Relaxed structures: Li2RaGeSe4

Films of Li2RaGeSe4 with (100) faces were cut to different thicknesses. Each has the bulk's composition, and bare surfaces. Indices refer to the conventional cell of the ordered crystal (I-42m). The in-plane lattice was held at the bulk's, and all atoms relaxed.

The (100) surface of Li2RaGeSe4 (I-42m), 3.5 Å film, relaxed in HSE06 (VASP):
8
Lattice="7.0315 0 0 0 8.653 0 0 0 15.7213" pbc="T T F"
Se 4.924 1.483 6.625
Se 2.107 7.171 6.625
Ge 3.516 0 7.861
Li 0 1.393 7.861
Ra 3.516 4.327 7.861
Li 0 7.26 7.861
Se 2.107 1.483 9.096
Se 4.924 7.171 9.096

The (100) surface of Li2RaGeSe4 (I-42m), 3.5 Å film, relaxed in PBEsol (VASP):
8
Lattice="7.0094 0 0 0 8.4585 0 0 0 15.7213" pbc="T T F"
Se 4.915 1.461 6.595
Se 2.095 6.997 6.595
Ge 3.505 0 7.861
Li 0 1.38 7.861
Ra 3.505 4.229 7.861
Li 0 7.079 7.861
Se 2.095 1.461 9.127
Se 4.915 6.997 9.127

The (100) surface of Li2RaGeSe4 (I-42m), 3.5 Å film, relaxed in r2SCAN (VASP):
8
Lattice="7.0518 0 0 0 8.6413 0 0 0 15.7213" pbc="T T F"
Se 4.938 1.474 6.611
Se 2.114 7.168 6.611
Ge 3.526 0 7.861
Li 0 1.392 7.861
Ra 3.526 4.321 7.861
Li 0 7.249 7.861
Se 2.114 1.474 9.11
Se 4.938 7.168 9.11

The (100) surface of Li2RaGeSe4 (I-42m), 7.0 Å film, relaxed in HSE06 (VASP):
16
Lattice="7.0315 0 0 0 8.653 0 0 0 19.2255" pbc="T T F"
Se 4.788 1.507 6.412
Se 2.244 7.146 6.412
Ge 3.516 0 7.655
Ra 3.516 4.327 7.692
Li 6.515 1.633 8.209
Li 0.516 7.02 8.209
Se 1.977 1.276 9.033
Se 5.055 7.377 9.033
Se 5.493 3.05 10.193
Se 1.539 5.603 10.193
Li 2.999 2.693 11.017
Li 4.032 5.96 11.017
Ra 0 0 11.533
Ge 0 4.327 11.571
Se 1.272 2.82 12.814
Se 5.759 5.833 12.814

The (100) surface of Li2RaGeSe4 (I-42m), 7.0 Å film, relaxed in PBEsol (VASP):
16
Lattice="7.0094 0 0 0 8.4585 0 0 0 19.2255" pbc="T T F"
Se 4.778 1.495 6.374
Se 2.231 6.963 6.374
Ge 3.505 0 7.633
Ra 3.505 4.229 7.707
Li 6.445 1.537 8.227
Li 0.564 6.922 8.227
Se 1.942 1.259 9.025
Se 5.068 7.2 9.025
Se 5.447 2.971 10.201
Se 1.563 5.488 10.201
Li 2.94 2.693 10.998
Li 4.069 5.766 10.998
Ra 0 0 11.518
Ge 0 4.229 11.593
Se 1.274 2.734 12.851
Se 5.736 5.724 12.851

The (100) surface of Li2RaGeSe4 (I-42m), 7.0 Å film, relaxed in r2SCAN (VASP):
16
Lattice="7.0518 0 0 0 8.6413 0 0 0 19.2255" pbc="T T F"
Se 4.8 1.499 6.387
Se 2.252 7.143 6.387
Ge 3.526 0 7.637
Ra 3.526 4.321 7.658
Li 6.485 1.574 8.241
Li 0.567 7.068 8.241
Se 1.963 1.26 9.025
Se 5.089 7.381 9.025
Se 5.489 3.06 10.2
Se 1.563 5.581 10.2
Li 2.959 2.747 10.984
Li 4.093 5.894 10.984
Ra 0 0 11.568
Ge 0 4.321 11.589
Se 1.274 2.822 12.839
Se 5.778 5.819 12.839

The (100) surface of Li2RaGeSe4 (I-42m), 10.5 Å film, relaxed in HSE06 (VASP):
24
Lattice="7.0315 0 0 0 8.653 0 0 0 22.7296" pbc="T T F"
Se 4.829 1.48 6.425
Se 2.203 7.173 6.425
Ge 3.516 0 7.666
Ra 3.516 4.327 7.782
Li 6.71 1.681 8.061
Li 0.322 6.972 8.061
Se 2.088 1.344 9.071
Se 4.943 7.309 9.071
Se 5.633 2.959 10.036
Se 1.398 5.694 10.036
Ra 0 0 11.365
Li 3.516 2.145 11.365
Ge 0 4.327 11.365
Li 3.516 6.508 11.365
Se 1.398 2.959 12.693
Se 5.633 5.694 12.693
Se 4.943 1.344 13.659
Se 2.088 7.309 13.659
Li 0.322 1.681 14.668
Li 6.71 6.972 14.668
Ra 3.516 4.327 14.947
Ge 3.516 0 15.064
Se 2.203 1.48 16.305
Se 4.829 7.173 16.305

The (100) surface of Li2RaGeSe4 (I-42m), 10.5 Å film, relaxed in PBEsol (VASP):
24
Lattice="7.0094 0 0 0 8.4585 0 0 0 22.7296" pbc="T T F"
Se 4.824 1.46 6.407
Se 2.185 6.999 6.407
Ge 3.505 0 7.674
Ra 3.505 4.229 7.796
Li 6.694 1.629 8.057
Li 0.316 6.83 8.057
Se 2.071 1.341 9.095
Se 4.938 7.118 9.095
Se 5.601 2.87 10.021
Se 1.408 5.588 10.021
Ra 0 0 11.365
Li 3.505 2.096 11.365
Ge 0 4.229 11.365
Li 3.505 6.363 11.365
Se 1.408 2.87 12.709
Se 5.601 5.588 12.709
Se 4.938 1.341 13.635
Se 2.071 7.118 13.635
Li 0.316 1.629 14.672
Li 6.694 6.83 14.672
Ra 3.505 4.229 14.934
Ge 3.505 0 15.055
Se 2.185 1.46 16.323
Se 4.824 6.999 16.323

The (100) surface of Li2RaGeSe4 (I-42m), 10.5 Å film, relaxed in r2SCAN (VASP):
24
Lattice="7.0518 0 0 0 8.6413 0 0 0 22.7296" pbc="T T F"
Se 4.848 1.467 6.395
Se 2.203 7.175 6.395
Ge 3.526 0 7.646
Ra 3.526 4.321 7.754
Li 6.731 1.693 8.045
Li 0.321 6.949 8.045
Se 2.096 1.349 9.062
Se 4.956 7.292 9.062
Se 5.646 2.96 10.029
Se 1.406 5.681 10.029
Ra 0 0 11.365
Li 3.526 2.137 11.365
Ge 0 4.321 11.365
Li 3.526 6.504 11.365
Se 1.406 2.96 12.701
Se 5.646 5.681 12.701
Se 4.956 1.349 13.668
Se 2.096 7.292 13.668
Li 0.321 1.693 14.685
Li 6.731 6.949 14.685
Ra 3.526 4.321 14.975
Ge 3.526 0 15.083
Se 2.203 1.467 16.335
Se 4.848 7.175 16.335
